Relaxed surfaces of In2Mo3O12 (Pbcn)

Miller indices refer to the conventional cell with roughly a = 13.4 Å, b = 9.7 Å, c = 9.8 Å. A slab's termination, or an adsorbate's site, needn't be the most stable one. Unless it was free, the lattice is the bulk crystal's, which may come from another functional.

A (100) slab with H added as an adsorbate (1 H, 8 In, 12 Mo and 48 O atoms, net moment 1 μB), relaxed in RPBE with the first 50 atoms held:
69
Lattice="9.8706 0 0 0 9.9677 0 0 0 28.0873" pbc="T T F"
O 3.172 0.219 6.172
O 6.699 5.203 6.172
O 3.446 2.964 6.963
O 6.425 7.947 6.963
O 5.72 0.99 7.281
Mo 3.906 1.23 7.333
O 4.151 5.974 7.281
Mo 5.965 6.214 7.333
In 2.555 4.68 7.801
In 7.316 9.664 7.801
O 0.74 3.431 8.23
O 9.131 8.415 8.23
O 8.592 1.361 8.346
O 1.279 6.345 8.346
O 3.268 0.777 8.947
O 6.602 5.761 8.947
Mo 9.577 2.492 9.332
Mo 0.293 7.476 9.332
O 3.172 4.338 9.78
O 6.699 9.322 9.78
O 8.553 3.617 10.245
O 1.317 8.601 10.245
O 0.735 1.602 10.48
O 9.135 6.586 10.48
In 2.465 0.337 10.956
In 7.405 5.321 10.956
Mo 3.867 3.863 11.338
O 5.63 4.104 11.298
Mo 6.004 8.846 11.338
O 4.241 9.088 11.298
O 3.53 2.133 11.606
O 6.341 7.117 11.606
O 3.147 4.862 12.623
O 6.724 9.846 12.623
O 8.082 4.862 12.964
O 1.789 9.846 12.964
O 8.465 2.133 13.982
O 1.406 7.117 13.982
Mo 8.802 3.863 14.25
Mo 1.068 8.846 14.25
O 0.695 4.104 14.289
O 9.176 9.088 14.289
In 7.401 0.337 14.632
In 2.47 5.321 14.632
O 5.671 1.602 15.108
O 4.2 6.586 15.108
O 3.618 3.617 15.342
O 6.253 8.601 15.342
O 8.107 4.338 15.807
O 1.763 9.322 15.807
Mo 4.639 2.493 16.258
Mo 5.25 7.46 16.27
O 8.112 0.808 16.663
O 1.594 5.594 16.715
O 3.616 1.406 17.194
O 6.259 6.337 17.263
O 5.603 3.432 17.437
O 4.243 8.35 17.392
In 7.365 4.612 17.759
In 2.348 9.688 17.94
O 0.636 1.124 18.349
Mo 8.701 1.246 18.298
Mo 0.994 5.839 18.358
O 9.084 5.793 18.381
O 8.231 2.975 18.732
O 1.508 7.394 18.914
O 8.032 0.165 19.444
H 1.509 3.582 19.364
O 1.718 4.526 19.504

A (100) slab with H added as an adsorbate (1 H, 8 In, 12 Mo and 48 O atoms, net moment 1 μB), relaxed in RPBE with the first 50 atoms held:
69
Lattice="9.8706 0 0 0 9.9677 0 0 0 28.0873" pbc="T T F"
O 3.172 0.219 6.172
O 6.699 5.203 6.172
O 3.446 2.964 6.963
O 6.425 7.947 6.963
O 5.72 0.99 7.281
Mo 3.906 1.23 7.333
O 4.151 5.974 7.281
Mo 5.965 6.214 7.333
In 2.555 4.68 7.801
In 7.316 9.664 7.801
O 0.74 3.431 8.23
O 9.131 8.415 8.23
O 8.592 1.361 8.346
O 1.279 6.345 8.346
O 3.268 0.777 8.947
O 6.602 5.761 8.947
Mo 9.577 2.492 9.332
Mo 0.293 7.476 9.332
O 3.172 4.338 9.78
O 6.699 9.322 9.78
O 8.553 3.617 10.245
O 1.317 8.601 10.245
O 0.735 1.602 10.48
O 9.135 6.586 10.48
In 2.465 0.337 10.956
In 7.405 5.321 10.956
Mo 3.867 3.863 11.338
O 5.63 4.104 11.298
Mo 6.004 8.846 11.338
O 4.241 9.088 11.298
O 3.53 2.133 11.606
O 6.341 7.117 11.606
O 3.147 4.862 12.623
O 6.724 9.846 12.623
O 8.082 4.862 12.964
O 1.789 9.846 12.964
O 8.465 2.133 13.982
O 1.406 7.117 13.982
Mo 8.802 3.863 14.25
Mo 1.068 8.846 14.25
O 0.695 4.104 14.289
O 9.176 9.088 14.289
In 7.401 0.337 14.632
In 2.47 5.321 14.632
O 5.671 1.602 15.108
O 4.2 6.586 15.108
O 3.618 3.617 15.342
O 6.253 8.601 15.342
O 8.107 4.338 15.807
O 1.763 9.322 15.807
Mo 4.646 2.501 16.255
Mo 5.259 7.45 16.27
O 8.055 0.774 16.667
O 1.646 5.686 16.717
O 3.623 1.413 17.195
O 6.277 6.325 17.254
O 5.605 3.445 17.429
O 4.248 8.327 17.403
In 7.388 4.587 17.772
In 2.363 9.747 17.911
Mo 8.64 1.177 18.313
O 0.56 0.967 18.351
Mo 1.033 5.717 18.379
O 9.114 5.721 18.401
O 8.189 2.909 18.735
O 1.643 4.374 19.225
O 1.63 7.334 19.23
O 7.922 0.109 19.445
H 2.225 7.274 19.998

A (100) slab (8 In, 12 Mo and 48 O atoms), relaxed in RPBE with the first 50 atoms held:
68
Lattice="9.8706 0 0 0 9.9677 0 0 0 28.0873" pbc="T T F"
O 3.172 0.219 6.172
O 6.699 5.203 6.172
O 3.446 2.964 6.963
O 6.425 7.947 6.963
O 5.72 0.99 7.281
Mo 3.906 1.23 7.333
O 4.151 5.974 7.281
Mo 5.965 6.214 7.333
In 2.555 4.68 7.801
In 7.316 9.664 7.801
O 0.74 3.431 8.23
O 9.131 8.415 8.23
O 8.592 1.361 8.346
O 1.279 6.345 8.346
O 3.268 0.777 8.947
O 6.602 5.761 8.947
Mo 9.577 2.492 9.332
Mo 0.293 7.476 9.332
O 3.172 4.338 9.78
O 6.699 9.322 9.78
O 8.553 3.617 10.245
O 1.317 8.601 10.245
O 0.735 1.602 10.48
O 9.135 6.586 10.48
In 2.465 0.337 10.956
In 7.405 5.321 10.956
Mo 3.867 3.863 11.338
O 5.63 4.104 11.298
Mo 6.004 8.846 11.338
O 4.241 9.088 11.298
O 3.53 2.133 11.606
O 6.341 7.117 11.606
O 3.147 4.862 12.623
O 6.724 9.846 12.623
O 8.082 4.862 12.964
O 1.789 9.846 12.964
O 8.465 2.133 13.982
O 1.406 7.117 13.982
Mo 8.802 3.863 14.25
Mo 1.068 8.846 14.25
O 0.695 4.104 14.289
O 9.176 9.088 14.289
In 7.401 0.337 14.632
In 2.47 5.321 14.632
O 5.671 1.602 15.108
O 4.2 6.586 15.108
O 3.618 3.617 15.342
O 6.253 8.601 15.342
O 8.107 4.338 15.807
O 1.763 9.322 15.807
Mo 4.655 2.504 16.272
Mo 5.216 7.488 16.272
O 8.203 0.784 16.643
O 1.668 5.769 16.642
O 3.67 1.379 17.261
O 6.2 6.361 17.26
O 5.687 3.449 17.369
O 4.185 8.433 17.368
In 7.496 4.697 17.786
In 2.376 9.682 17.785
O 0.787 1.008 18.306
Mo 8.842 1.243 18.255
O 9.084 5.993 18.304
Mo 1.029 6.229 18.253
O 8.386 2.978 18.622
O 1.484 7.962 18.62
O 8.108 0.236 19.42
O 1.763 5.223 19.419
